Relaxed structures from a DFT study of interstitial H near the interface of pseudomorphic Al0.5Ga0.5N on GaN(0001)

They can include metastable forms and reference structures, such as a clean host or a free molecule. Learned potentials proposed many of the starting structures, and made any amorphous part.

A periodic cell (Al40Ga120HN160, charge +1), relaxed in r2SCAN:
321
Lattice="12.7344 0 0 0 11.0283 0 0 0 25.6158" pbc="T T T"
N 0.001 1.841 0.733
N 3.181 1.838 0.687
N 6.368 1.84 0.728
N 9.549 1.838 0.687
N 1.588 4.594 0.688
N 4.776 4.597 0.73
N 7.957 4.595 0.685
N 11.144 4.596 0.733
N 3.184 7.354 0.731
N 6.364 7.353 0.682
N 9.552 7.354 0.731
N 12.732 7.35 0.687
N 1.593 10.112 0.731
N 4.774 10.109 0.683
N 7.959 10.111 0.728
N 11.139 10.11 0.685
Ga 1.595 0.923 1.349
Ga 4.77 0.916 1.333
Ga 7.962 0.922 1.345
Ga 11.137 0.917 1.337
Ga 3.177 3.675 1.337
Ga 6.372 3.679 1.345
Ga 9.545 3.675 1.337
Ga 1.586 6.43 1.337
Ga 4.781 6.438 1.345
Ga 7.952 6.432 1.333
Ga 11.146 6.436 1.349
Ga 3.189 9.194 1.345
Ga 6.361 9.188 1.335
Ga 9.554 9.194 1.345
Ga 12.728 9.188 1.332
Ga 0.004 3.68 1.351
N 1.591 0.921 3.309
N 4.774 0.917 3.293
N 7.958 0.92 3.301
N 11.142 0.919 3.301
N 0.001 3.678 3.313
N 3.18 3.677 3.301
N 6.368 3.676 3.3
N 9.549 3.678 3.301
N 1.59 6.431 3.301
N 4.778 6.436 3.301
N 7.954 6.434 3.293
N 11.142 6.433 3.309
N 3.186 9.193 3.301
N 6.364 9.19 3.296
N 9.55 9.193 3.301
N 12.731 9.19 3.292
Ga 3.188 1.837 3.922
Ga 6.365 1.838 3.924
Ga 9.546 1.837 3.922
Ga 12.733 1.839 3.931
Ga 1.591 4.596 3.934
Ga 4.777 4.598 3.92
Ga 7.955 4.599 3.924
Ga 11.141 4.595 3.931
Ga 0 7.356 3.921
Ga 3.187 7.354 3.92
Ga 6.367 7.355 3.929
Ga 9.544 7.354 3.92
Ga 1.591 10.106 3.92
Ga 4.777 10.11 3.929
Ga 7.956 10.109 3.925
Ga 11.142 10.107 3.924
N 3.19 1.835 5.88
N 6.366 1.84 5.886
N 9.543 1.835 5.88
N 12.733 1.84 5.908
N 1.589 4.595 5.91
N 4.779 4.599 5.881
N 7.953 4.599 5.883
N 11.143 4.594 5.908
N -0.001 7.359 5.88
N 3.189 7.355 5.881
N 6.367 7.354 5.89
N 9.543 7.355 5.881
N 1.592 10.103 5.881
N 4.777 10.11 5.888
N 7.956 10.11 5.887
N 11.14 10.104 5.883
Ga 1.605 0.909 6.496
Ga 4.78 0.917 6.517
Ga 7.952 0.917 6.516
Ga 11.127 0.91 6.496
Ga 3.2 3.67 6.496
Ga 6.366 3.676 6.514
Ga 9.533 3.67 6.496
Ga 12.733 3.677 6.525
Ga 4.777 6.434 6.516
Ga 7.955 6.435 6.517
Ga 1.594 6.452 6.496
Ga 11.138 6.451 6.496
Ga -0.001 9.195 6.514
Ga 3.187 9.191 6.515
Ga 6.366 9.19 6.519
Ga 9.544 9.191 6.515
N 1.614 0.9 8.457
N 4.777 0.919 8.477
N 7.954 0.918 8.479
N 11.117 0.9 8.455
N 3.21 3.666 8.455
N 6.365 3.673 8.477
N 9.522 3.666 8.455
N 4.775 6.432 8.48
N 7.957 6.432 8.478
N 1.597 6.465 8.455
N 11.135 6.464 8.457
N -0.001 9.195 8.476
N 3.189 9.192 8.477
N 6.366 9.19 8.478
N 9.541 9.192 8.477
N -0.001 3.677 8.572
Ga 12.732 1.742 9.024
Ga 1.675 4.645 9.022
Ga 11.058 4.643 9.024
Ga 3.192 1.834 9.106
Ga 6.365 1.837 9.114
Ga 9.541 1.834 9.106
Ga 4.788 4.596 9.114
Ga 7.944 4.598 9.111
Ga 0 7.361 9.105
Ga 3.195 7.364 9.113
Ga 6.367 7.355 9.111
Ga 9.535 7.363 9.113
Ga 1.598 10.095 9.113
Ga 4.78 10.112 9.112
Ga 7.952 10.111 9.114
Ga 11.133 10.096 9.11
N 12.731 1.796 11.018
Ga 0.003 3.679 10.972
N 1.631 4.619 11.013
N 11.104 4.615 11.018
N 3.181 1.841 11.064
N 6.363 1.838 11.074
N 9.554 1.841 11.064
N 4.77 4.593 11.074
N 7.962 4.596 11.068
N 0.001 7.351 11.064
N 3.178 7.351 11.074
N 6.368 7.353 11.068
N 9.549 7.35 11.074
N 1.588 10.109 11.073
N 4.776 10.112 11.068
N 7.955 10.109 11.074
N 11.143 10.112 11.068
Ga 1.6 0.918 11.705
Ga 4.774 0.917 11.715
Ga 7.956 0.919 11.704
Ga 11.13 0.915 11.715
Ga 3.188 3.669 11.716
Ga 6.367 3.676 11.705
Ga 9.541 3.669 11.715
Ga 1.587 6.442 11.716
Ga 4.777 6.435 11.705
Ga 7.954 6.433 11.716
Ga 11.144 6.443 11.705
Ga 3.186 9.192 11.704
Ga 6.364 9.19 11.715
Ga 9.547 9.192 11.705
Ga 12.731 9.191 11.715
H 12.683 3.649 12.881
N 1.616 0.939 13.656
N 4.739 0.904 13.68
N 7.992 0.94 13.656
N 11.114 0.901 13.679
N 3.146 3.662 13.68
N 6.396 3.694 13.656
N 9.521 3.661 13.68
N 1.56 6.41 13.68
N 7.926 6.415 13.681
N 11.172 6.446 13.656
N 4.805 6.452 13.657
N 3.214 9.21 13.656
N 6.334 9.174 13.68
N 9.58 9.209 13.656
N 12.701 9.168 13.68
N 0.023 3.691 13.886
Al 3.181 1.839 14.273
Ga 6.366 1.839 14.28
Al 9.549 1.838 14.273
Ga 12.733 1.774 14.342
Al 1.637 4.622 14.32
Ga 4.781 4.598 14.281
Al 7.951 4.597 14.268
Ga 11.085 4.628 14.343
Ga 3.189 7.358 14.281
Al 6.366 7.355 14.267
Ga 9.545 7.359 14.282
Al 12.733 7.35 14.273
Ga 1.594 10.103 14.282
Al 4.775 10.111 14.267
Ga 7.957 10.112 14.28
Al 11.138 10.102 14.269
N 3.146 1.82 16.164
N 9.518 1.82 16.164
N 6.395 1.856 16.235
N 1.565 4.581 16.193
N 4.803 4.612 16.236
N 7.925 4.575 16.16
N 6.333 7.333 16.16
N 12.699 7.331 16.165
N 3.211 7.37 16.236
N 9.579 7.37 16.236
N 1.62 10.127 16.237
N 4.741 10.091 16.16
N 7.987 10.128 16.235
N 11.108 10.091 16.161
N 0.028 1.844 16.273
N 11.161 4.618 16.273
Al 1.601 0.916 16.826
Ga 4.767 0.914 16.812
Al 7.96 0.922 16.807
Ga 11.125 0.908 16.831
Al 0.003 3.679 16.828
Ga 3.182 3.668 16.828
Al 6.37 3.679 16.808
Ga 9.531 3.668 16.831
Ga 1.584 6.438 16.828
Al 4.779 6.437 16.807
Ga 7.948 6.429 16.813
Al 11.143 6.445 16.826
Al 3.189 9.194 16.808
Ga 6.357 9.186 16.811
Al 9.552 9.194 16.808
Ga 12.725 9.187 16.815
N 1.629 0.938 18.71
N 7.992 0.94 18.698
N 0.033 3.697 18.712
N 6.401 3.697 18.698
N 4.809 6.454 18.698
N 11.176 6.458 18.711
N 3.217 9.211 18.698
N 9.584 9.211 18.698
N 4.742 0.901 18.768
N 11.106 0.899 18.779
N 3.152 3.657 18.777
N 9.514 3.656 18.779
N 1.558 6.418 18.778
N 7.926 6.415 18.768
N 6.334 9.172 18.766
N 12.701 9.173 18.77
Al 3.181 1.835 19.349
Ga 6.374 1.843 19.343
Al 9.542 1.834 19.349
Al 1.587 4.594 19.348
Ga 4.784 4.601 19.346
Al 7.95 4.594 19.345
Ga 3.193 7.359 19.346
Al 6.361 7.35 19.34
Ga 9.554 7.359 19.347
Al 12.729 7.353 19.35
Ga 1.599 10.111 19.348
Al 4.77 10.107 19.34
Ga 7.965 10.114 19.342
Al 11.136 10.105 19.347
Ga 0.007 1.841 19.35
Ga 11.147 4.602 19.35
N 3.148 1.818 21.236
N 9.513 1.818 21.236
N 1.556 4.575 21.236
N 7.921 4.576 21.233
N 6.33 7.332 21.23
N 12.698 7.333 21.237
N 4.739 10.089 21.23
N 11.106 10.088 21.235
N 0.03 1.856 21.306
N 6.397 1.857 21.301
N 4.806 4.614 21.303
N 11.172 4.614 21.306
N 3.215 7.371 21.303
N 9.58 7.371 21.304
N 1.622 10.127 21.305
N 7.989 10.128 21.3
Al 1.596 0.922 21.875
Ga 4.766 0.914 21.872
Al 7.962 0.922 21.874
Ga 11.132 0.914 21.874
Al 0.003 3.679 21.875
Ga 3.174 3.672 21.874
Al 6.37 3.679 21.874
Ga 9.54 3.672 21.874
Ga 1.583 6.429 21.874
Al 4.779 6.437 21.873
Ga 7.948 6.429 21.872
Al 11.145 6.437 21.875
Al 3.188 9.194 21.874
Ga 6.357 9.186 21.869
Al 9.553 9.194 21.874
Ga 12.724 9.186 21.876
N 1.627 0.941 23.768
N 4.74 0.9 23.829
N 7.994 0.941 23.766
N 11.107 0.9 23.831
N 0.035 3.698 23.769
N 3.148 3.657 23.831
N 6.402 3.698 23.766
N 9.515 3.657 23.831
N 1.557 6.414 23.831
N 7.923 6.414 23.829
N 4.81 6.455 23.766
N 11.177 6.455 23.768
N 3.219 9.212 23.766
N 6.332 9.171 23.826
N 9.585 9.212 23.767
N 12.699 9.171 23.832
Ga 0.004 1.842 24.396
Al 3.18 1.837 24.403
Ga 6.371 1.841 24.393
Al 9.547 1.837 24.403
Al 1.588 4.594 24.404
Ga 4.779 4.599 24.394
Al 7.955 4.594 24.402
Ga 11.147 4.598 24.396
Ga 3.188 7.356 24.394
Al 6.363 7.352 24.4
Ga 9.555 7.356 24.394
Al 12.731 7.351 24.404
Ga 1.597 10.113 24.394
Al 4.772 10.108 24.401
Ga 7.962 10.113 24.392
Al 11.138 10.109 24.403

A periodic cell (Al40Ga120HN160, charge +1), relaxed in r2SCAN:
321
Lattice="12.7344 0 0 0 11.0283 0 0 0 25.6158" pbc="T T T"
N 0.003 1.84 0.731
N 3.183 1.837 0.683
N 6.369 1.839 0.728
N 9.549 1.838 0.685
N 1.59 4.594 0.687
N 4.777 4.596 0.728
N 7.958 4.594 0.687
N 11.145 4.597 0.734
N 3.185 7.353 0.73
N 6.366 7.351 0.685
N 9.554 7.352 0.733
N 12.732 7.35 0.688
N 1.593 10.11 0.731
N 4.774 10.109 0.682
N 7.962 10.11 0.731
N 11.141 10.107 0.687
Ga 1.599 0.922 1.345
Ga 4.77 0.916 1.335
Ga 7.963 0.922 1.345
Ga 11.138 0.916 1.332
Ga 0.005 3.679 1.349
Ga 3.18 3.672 1.333
Ga 6.371 3.678 1.345
Ga 9.546 3.673 1.337
Ga 1.587 6.431 1.337
Ga 4.781 6.435 1.345
Ga 7.954 6.431 1.337
Ga 3.19 9.194 1.345
Ga 6.361 9.188 1.333
Ga 9.555 9.192 1.349
Ga 12.73 9.186 1.337
Ga 11.148 6.436 1.351
N 1.596 0.921 3.301
N 4.774 0.918 3.296
N 7.959 0.921 3.301
N 11.141 0.918 3.292
N 0 3.678 3.309
N 3.184 3.674 3.293
N 6.367 3.676 3.301
N 9.551 3.675 3.301
N 1.589 6.434 3.301
N 4.777 6.433 3.3
N 7.958 6.434 3.301
N 11.145 6.434 3.313
N 0 9.187 3.301
N 3.188 9.192 3.301
N 6.363 9.19 3.293
N 9.551 9.189 3.309
Ga 0 1.833 3.92
Ga 3.186 1.838 3.929
Ga 6.365 1.837 3.925
Ga 9.551 1.835 3.924
Ga 1.597 4.593 3.922
Ga 4.775 4.594 3.924
Ga 7.956 4.594 3.922
Ga 11.142 4.595 3.931
Ga 0.001 7.352 3.935
Ga 3.187 7.354 3.92
Ga 6.365 7.355 3.924
Ga 9.55 7.351 3.931
Ga 1.596 10.11 3.921
Ga 4.777 10.111 3.93
Ga 7.954 10.11 3.921
Ga 11.144 10.112 3.922
N 0.002 1.831 5.881
N 3.186 1.838 5.889
N 6.365 1.838 5.887
N 9.549 1.831 5.883
N 1.599 4.592 5.88
N 4.775 4.596 5.886
N 7.953 4.592 5.88
N 11.142 4.597 5.908
N -0.001 7.351 5.91
N 3.189 7.355 5.881
N 6.362 7.356 5.883
N 9.553 7.351 5.908
N 1.599 10.111 5.881
N 4.776 10.11 5.89
N 7.952 10.111 5.881
N 11.143 10.115 5.88
Ga 1.597 0.919 6.515
Ga 4.776 0.918 6.519
Ga 7.953 0.919 6.515
Ga 11.143 0.923 6.514
Ga 0.015 3.665 6.496
Ga 3.189 3.673 6.517
Ga 6.361 3.673 6.517
Ga 9.536 3.666 6.496
Ga 1.609 6.426 6.496
Ga 4.775 6.432 6.515
Ga 7.943 6.426 6.496
Ga 11.142 6.433 6.525
Ga 0.004 9.208 6.496
Ga 3.186 9.191 6.516
Ga 6.365 9.191 6.517
Ga 9.547 9.208 6.496
N 1.599 0.92 8.477
N 4.775 0.918 8.478
N 7.951 0.92 8.477
N 11.142 0.923 8.476
N 0.023 3.656 8.457
N 3.187 3.675 8.477
N 6.363 3.675 8.479
N 9.527 3.657 8.455
N 1.62 6.422 8.455
N 4.775 6.43 8.477
N 7.931 6.422 8.455
N 0.006 9.221 8.455
N 3.184 9.188 8.48
N 6.366 9.188 8.478
N 9.544 9.22 8.457
N 11.143 6.433 8.571
Ga 11.141 4.499 9.024
Ga 0.084 7.401 9.022
Ga 9.468 7.399 9.024
Ga 0.008 1.823 9.113
Ga 3.189 1.84 9.112
Ga 6.361 1.838 9.114
Ga 9.542 1.824 9.11
Ga 1.602 4.59 9.106
Ga 4.774 4.593 9.114
Ga 7.95 4.59 9.106
Ga 3.197 7.353 9.114
Ga 6.353 7.354 9.111
Ga 1.604 10.12 9.114
Ga 4.776 10.111 9.112
Ga 7.944 10.12 9.113
Ga 11.143 10.118 9.106
N 11.14 4.552 11.018
Ga 11.147 6.435 10.972
N 0.04 7.375 11.013
N 9.514 7.371 11.018
N 3.185 1.84 11.069
N 6.365 1.837 11.074
N 9.553 1.84 11.068
N 12.731 1.837 11.073
N 1.59 4.597 11.064
N 4.773 4.594 11.074
N 7.964 4.597 11.064
N 3.18 7.349 11.074
N 6.371 7.352 11.068
N 1.587 10.107 11.074
N 4.777 10.11 11.068
N 7.958 10.106 11.074
N 11.144 10.107 11.064
Ga 1.596 0.92 11.705
Ga 4.773 0.917 11.715
Ga 7.957 0.92 11.705
Ga 11.14 0.919 11.715
Ga 0.01 3.674 11.705
Ga 3.184 3.673 11.715
Ga 6.365 3.675 11.704
Ga 9.54 3.672 11.715
Ga 1.597 6.425 11.716
Ga 4.776 6.432 11.705
Ga 7.95 6.425 11.715
Ga 3.186 9.191 11.705
Ga 6.364 9.189 11.716
Ga 9.553 9.199 11.705
Ga 12.731 9.198 11.716
H 11.088 6.405 12.881
N 1.623 0.937 13.656
N 4.744 0.902 13.68
N 7.989 0.937 13.656
N 11.111 0.896 13.68
N 0.025 3.695 13.656
N 3.148 3.66 13.68
N 6.401 3.697 13.656
N 9.523 3.657 13.679
N 1.556 6.418 13.68
N 4.806 6.45 13.656
N 7.93 6.417 13.68
N 3.215 9.208 13.657
N 6.336 9.171 13.681
N 9.581 9.202 13.656
N 12.704 9.166 13.68
N 11.166 6.447 13.885
Ga 0.004 1.831 14.282
Al 3.184 1.839 14.267
Ga 6.366 1.84 14.28
Al 9.548 1.83 14.269
Ga 11.142 4.53 14.342
Al 1.591 4.595 14.273
Ga 4.776 4.595 14.28
Al 7.958 4.594 14.273
Al 0.046 7.378 14.319
Ga 3.191 7.354 14.281
Al 6.36 7.353 14.268
Ga 9.495 7.384 14.343
Ga 1.599 10.114 14.282
Al 4.775 10.111 14.267
Ga 7.954 10.115 14.282
Al 11.142 10.106 14.273
N 3.15 1.819 16.16
N 9.517 1.818 16.161
N 0.03 1.855 16.237
N 6.397 1.855 16.235
N 1.556 4.576 16.164
N 4.805 4.612 16.235
N 7.928 4.577 16.164
N 6.334 7.331 16.16
N 12.709 7.337 16.192
N 3.213 7.368 16.236
N 1.621 10.126 16.236
N 4.742 10.089 16.16
N 7.989 10.126 16.236
N 11.108 10.087 16.165
N 11.172 4.6 16.273
N 9.57 7.375 16.274
Al 1.598 0.922 16.808
Ga 4.767 0.914 16.811
Al 7.961 0.922 16.808
Ga 11.134 0.914 16.815
Al 0.011 3.672 16.826
Ga 3.176 3.67 16.812
Al 6.37 3.678 16.807
Ga 9.534 3.664 16.831
Ga 1.592 6.425 16.828
Al 4.779 6.435 16.808
Ga 7.94 6.424 16.831
Al 11.147 6.435 16.828
Al 3.189 9.193 16.807
Ga 6.358 9.185 16.813
Al 9.553 9.201 16.826
Ga 12.728 9.194 16.828
N 1.627 0.939 18.698
N 7.994 0.939 18.698
N 0.038 3.694 18.71
N 6.402 3.696 18.698
N 4.81 6.453 18.698
N 11.177 6.453 18.712
N 3.218 9.21 18.698
N 9.586 9.214 18.711
N 4.743 0.9 18.766
N 11.111 0.901 18.77
N 3.152 3.657 18.768
N 9.516 3.655 18.78
N 1.562 6.413 18.777
N 7.924 6.412 18.779
N 6.335 9.171 18.768
N 12.702 9.174 18.778
Ga 0.009 1.839 19.348
Al 3.18 1.835 19.34
Ga 6.374 1.842 19.342
Al 9.545 1.832 19.347
Al 1.59 4.591 19.349
Ga 4.783 4.599 19.343
Al 7.951 4.59 19.349
Al 6.36 7.35 19.345
Al 12.731 7.35 19.348
Ga 3.193 7.357 19.346
Ga 1.602 10.115 19.346
Al 4.771 10.106 19.34
Ga 7.964 10.115 19.347
Al 11.138 10.109 19.35
Ga 11.151 4.597 19.351
Ga 9.556 7.358 19.35
N 3.148 1.817 21.23
N 9.516 1.816 21.235
N 1.557 4.574 21.236
N 7.923 4.574 21.236
N 6.331 7.332 21.234
N 12.7 7.332 21.236
N 4.74 10.088 21.23
N 11.108 10.089 21.237
N 0.032 1.855 21.305
N 6.399 1.856 21.3
N 4.807 4.613 21.301
N 11.174 4.612 21.306
N 3.216 7.37 21.303
N 9.582 7.37 21.306
N 1.624 10.127 21.303
N 7.989 10.127 21.304
Al 1.597 0.921 21.874
Ga 4.766 0.913 21.869
Al 7.963 0.921 21.874
Ga 11.134 0.913 21.876
Al 0.005 3.678 21.875
Ga 3.176 3.67 21.872
Al 6.371 3.678 21.874
Ga 9.541 3.67 21.875
Ga 1.584 6.428 21.874
Al 4.78 6.435 21.874
Ga 7.949 6.428 21.874
Al 11.147 6.436 21.876
Al 3.189 9.193 21.873
Ga 6.357 9.185 21.872
Al 9.555 9.193 21.875
Ga 12.726 9.185 21.875
N 1.628 0.94 23.767
N 4.741 0.899 23.826
N 7.995 0.94 23.767
N 11.109 0.899 23.832
N 0.036 3.697 23.768
N 3.15 3.656 23.829
N 6.403 3.697 23.766
N 9.517 3.656 23.831
N 1.558 6.413 23.831
N 7.925 6.413 23.831
N 4.811 6.454 23.766
N 11.179 6.454 23.769
N 3.22 9.211 23.766
N 6.333 9.17 23.829
N 9.587 9.211 23.768
N 12.701 9.17 23.831
Ga 0.006 1.841 24.395
Al 3.182 1.836 24.401
Ga 6.372 1.84 24.393
Al 9.548 1.837 24.403
Al 1.589 4.593 24.404
Ga 4.781 4.598 24.393
Al 7.956 4.593 24.404
Ga 11.148 4.598 24.396
Ga 3.189 7.355 24.394
Al 6.365 7.35 24.402
Ga 9.556 7.355 24.396
Al 12.732 7.35 24.404
Ga 1.597 10.112 24.394
Al 4.773 10.108 24.401
Ga 7.964 10.112 24.394
Al 11.14 10.107 24.404

A periodic cell (Al40Ga120HN160, charge +1), relaxed in r2SCAN:
321
Lattice="12.7344 0 0 0 11.0283 0 0 0 25.6158" pbc="T T T"
N 0.001 1.84 0.73
N 3.181 1.838 0.684
N 6.368 1.84 0.729
N 9.548 1.838 0.684
N 1.589 4.595 0.685
N 4.776 4.597 0.73
N 7.956 4.595 0.685
N 11.143 4.597 0.731
N 3.185 7.354 0.73
N 6.365 7.352 0.684
N 9.552 7.354 0.731
N 12.732 7.352 0.685
N 1.593 10.111 0.73
N 4.773 10.109 0.683
N 7.96 10.111 0.73
N 11.14 10.109 0.685
Ga 4.769 0.917 1.338
Ga 11.136 0.917 1.338
Ga 3.177 3.674 1.338
Ga 9.544 3.674 1.339
Ga 1.586 6.431 1.339
Ga 7.952 6.431 1.339
Ga 6.361 9.188 1.338
Ga 12.729 9.188 1.339
Ga 1.597 0.923 1.351
Ga 7.963 0.923 1.35
Ga 0.004 3.68 1.351
Ga 6.371 3.68 1.35
Ga 4.78 6.437 1.35
Ga 11.147 6.437 1.352
Ga 3.188 9.194 1.35
Ga 9.555 9.194 1.351
N 1.592 0.922 3.306
N 4.771 0.919 3.298
N 7.958 0.922 3.305
N 11.139 0.92 3.298
N -0.001 3.679 3.307
N 3.179 3.676 3.298
N 6.366 3.678 3.305
N 9.547 3.676 3.299
N 1.587 6.434 3.299
N 4.774 6.435 3.305
N 7.954 6.434 3.299
N 11.142 6.436 3.307
N 3.183 9.193 3.305
N 6.362 9.191 3.297
N 9.55 9.193 3.306
N 12.731 9.191 3.299
Ga 3.182 1.84 3.933
Ga 6.363 1.839 3.929
Ga 9.549 1.84 3.932
Ga 12.732 1.839 3.929
Ga 1.591 4.597 3.932
Ga 4.772 4.596 3.929
Ga 7.956 4.596 3.931
Ga 11.139 4.596 3.93
Ga -0.001 7.354 3.933
Ga 3.181 7.354 3.929
Ga 6.364 7.355 3.932
Ga 9.547 7.353 3.929
Ga 1.59 10.111 3.929
Ga 4.774 10.112 3.933
Ga 7.955 10.111 3.928
Ga 11.141 10.112 3.931
N 3.18 1.841 5.893
N 6.362 1.84 5.89
N 9.547 1.839 5.891
N 12.731 1.84 5.89
N 1.589 4.597 5.892
N 4.771 4.597 5.89
N 7.954 4.596 5.891
N 11.138 4.597 5.893
N 3.18 7.355 5.89
N 6.362 7.355 5.891
N 9.546 7.355 5.893
N 12.731 7.355 5.895
N 1.589 10.112 5.889
N 4.772 10.112 5.892
N 7.953 10.112 5.889
N 11.14 10.113 5.89
Ga 1.589 0.922 6.519
Ga 4.772 0.921 6.519
Ga 7.953 0.922 6.518
Ga 11.139 0.923 6.518
Ga 3.18 3.678 6.52
Ga 6.361 3.677 6.518
Ga 9.545 3.677 6.515
Ga 12.732 3.677 6.516
Ga 1.591 6.435 6.516
Ga 4.77 6.435 6.518
Ga 7.951 6.434 6.512
Ga 11.138 6.436 6.516
Ga 3.18 9.193 6.518
Ga 6.363 9.193 6.518
Ga 9.546 9.197 6.512
Ga 12.732 9.196 6.514
N 1.588 0.923 8.483
N 4.77 0.922 8.48
N 7.952 0.922 8.481
N 11.138 0.923 8.479
N 3.177 3.679 8.481
N 6.359 3.678 8.481
N 9.542 3.676 8.477
N 12.731 3.678 8.482
N 1.59 6.435 8.479
N 4.768 6.435 8.481
N 7.947 6.433 8.474
N 11.136 6.438 8.488
N 3.179 9.193 8.482
N 6.362 9.193 8.479
N 9.545 9.2 8.476
N 12.732 9.199 8.476
Ga 3.181 1.842 9.108
Ga 6.359 1.84 9.109
Ga 9.545 1.838 9.104
Ga 12.73 1.838 9.107
Ga 1.589 4.598 9.107
Ga 4.768 4.596 9.109
Ga 7.951 4.595 9.101
Ga 11.135 4.588 9.091
Ga 0.006 7.364 9.087
Ga 3.18 7.356 9.107
Ga 6.358 7.356 9.103
Ga 9.53 7.363 9.077
Ga 1.59 10.114 9.108
Ga 4.772 10.114 9.107
Ga 7.949 10.114 9.106
Ga 11.141 10.115 9.102
N 3.182 1.844 11.068
N 6.359 1.838 11.073
N 9.548 1.84 11.067
N 12.726 1.84 11.074
N 1.584 4.602 11.073
N 4.765 4.595 11.073
N 7.953 4.596 11.066
N 11.128 4.598 11.066
N 3.176 7.356 11.073
N 6.359 7.355 11.066
N 9.514 7.369 11.053
N 12.732 7.364 11.057
N 1.587 10.113 11.073
N 4.774 10.113 11.068
N 7.95 10.111 11.072
N 11.142 10.114 11.067
Ga 11.105 6.463 11.548
Ga 1.593 0.925 11.695
Ga 4.768 0.92 11.708
Ga 7.952 0.922 11.693
Ga 11.135 0.922 11.706
Ga 3.176 3.677 11.709
Ga 6.357 3.675 11.696
Ga 9.537 3.672 11.697
Ga 12.728 3.674 11.689
Ga 1.591 6.44 11.7
Ga 4.769 6.433 11.694
Ga 7.937 6.428 11.69
Ga 3.184 9.196 11.697
Ga 6.359 9.191 11.704
Ga 9.546 9.207 11.682
Ga 12.733 9.201 11.703
H 12.11 5.84 13.287
N 11.299 6.397 13.603
N 9.603 9.188 13.645
N 1.626 0.949 13.651
N 4.742 0.9 13.678
N 7.985 0.922 13.651
N 11.108 0.902 13.678
N 9.493 3.635 13.674
N 0.013 3.707 13.66
N 3.145 3.663 13.679
N 6.392 3.69 13.653
N 1.554 6.425 13.682
N 4.811 6.447 13.651
N 7.943 6.404 13.668
N 3.219 9.21 13.654
N 6.341 9.165 13.675
N 12.716 9.202 13.678
Ga 0.007 1.83 14.276
Al 3.188 1.843 14.263
Ga 6.364 1.833 14.275
Al 9.536 1.811 14.264
Al 1.595 4.596 14.274
Ga 4.772 4.592 14.275
Al 7.943 4.58 14.266
Al 6.361 7.35 14.259
Al 0.077 7.444 14.318
Ga 3.2 7.357 14.275
Ga 9.477 7.386 14.292
Ga 1.614 10.132 14.277
Al 4.78 10.11 14.261
Ga 7.954 10.105 14.273
Al 11.152 10.119 14.266
Ga 11.086 4.455 14.354
N 3.153 1.82 16.156
N 9.517 1.815 16.157
N 0.031 1.856 16.231
N 6.4 1.85 16.231
N 1.558 4.577 16.163
N 4.806 4.61 16.231
N 7.927 4.57 16.157
N 6.344 7.327 16.151
N 12.71 7.344 16.176
N 3.219 7.369 16.23
N 9.601 7.356 16.209
N 1.628 10.13 16.233
N 4.749 10.087 16.154
N 7.997 10.117 16.227
N 11.115 10.091 16.156
N 11.166 4.601 16.259
Al 1.602 0.924 16.806
Ga 4.769 0.912 16.808
Al 7.963 0.914 16.804
Ga 11.136 0.916 16.812
Al 0.016 3.671 16.819
Ga 3.18 3.669 16.811
Al 6.368 3.672 16.804
Ga 9.524 3.656 16.834
Ga 1.599 6.426 16.821
Al 4.785 6.432 16.803
Ga 7.949 6.416 16.812
Al 11.161 6.432 16.812
Ga 0 9.203 16.826
Al 3.195 9.193 16.804
Ga 6.362 9.182 16.807
Al 9.566 9.196 16.804
N 1.629 0.94 18.695
N 7.997 0.934 18.692
N 0.037 3.695 18.701
N 6.404 3.694 18.693
N 4.815 6.452 18.692
N 11.181 6.451 18.694
N 3.222 9.209 18.693
N 9.591 9.203 18.689
N 4.745 0.899 18.762
N 11.112 0.898 18.765
N 3.153 3.657 18.764
N 9.518 3.653 18.775
N 1.564 6.414 18.768
N 7.934 6.413 18.76
N 6.339 9.169 18.76
N 12.706 9.174 18.771
Ga 0.01 1.839 19.346
Al 3.182 1.834 19.34
Ga 6.377 1.839 19.34
Al 9.546 1.829 19.345
Al 1.591 4.591 19.345
Ga 4.785 4.598 19.341
Al 7.953 4.59 19.344
Ga 11.152 4.597 19.348
Al 0 7.349 19.343
Al 6.365 7.348 19.338
Ga 3.197 7.357 19.343
Ga 9.563 7.354 19.346
Ga 1.606 10.115 19.345
Al 4.774 10.105 19.337
Ga 7.969 10.109 19.34
Al 11.14 10.105 19.343
N 3.15 1.817 21.227
N 9.516 1.815 21.23
N 1.558 4.574 21.23
N 7.924 4.574 21.229
N 6.334 7.33 21.225
N 12.7 7.331 21.229
N 4.742 10.087 21.226
N 11.107 10.087 21.229
N 0.032 1.855 21.3
N 6.4 1.855 21.296
N 4.808 4.612 21.297
N 11.175 4.612 21.3
N 3.217 7.37 21.298
N 9.584 7.369 21.298
N 1.625 10.127 21.299
N 7.993 10.125 21.295
Al 1.599 0.921 21.873
Ga 4.768 0.913 21.87
Al 7.964 0.92 21.872
Ga 11.134 0.912 21.874
Al 0.006 3.678 21.874
Ga 3.176 3.67 21.872
Al 6.372 3.677 21.872
Ga 9.542 3.669 21.873
Ga 1.585 6.427 21.873
Al 4.782 6.435 21.872
Ga 7.951 6.427 21.873
Al 11.149 6.435 21.875
Al 3.191 9.192 21.872
Ga 6.359 9.184 21.87
Al 9.556 9.192 21.874
Ga 12.727 9.185 21.872
N 1.628 0.94 23.764
N 4.742 0.899 23.825
N 7.995 0.939 23.763
N 11.109 0.899 23.828
N 0.036 3.697 23.765
N 3.15 3.656 23.827
N 6.403 3.696 23.763
N 9.517 3.656 23.827
N 1.558 6.414 23.827
N 7.925 6.413 23.827
N 4.812 6.454 23.763
N 11.179 6.454 23.765
N 3.22 9.211 23.763
N 6.333 9.17 23.825
N 9.587 9.21 23.764
N 12.7 9.17 23.827
Ga 0.006 1.841 24.396
Al 3.181 1.836 24.403
Ga 6.372 1.841 24.395
Al 9.548 1.836 24.404
Al 1.589 4.594 24.404
Ga 4.781 4.598 24.395
Al 7.956 4.593 24.404
Ga 11.148 4.598 24.397
Ga 3.19 7.355 24.395
Al 6.364 7.351 24.404
Ga 9.556 7.355 24.397
Al 12.732 7.351 24.404
Ga 1.598 10.112 24.396
Al 4.773 10.108 24.403
Ga 7.964 10.112 24.396
Al 11.14 10.107 24.404
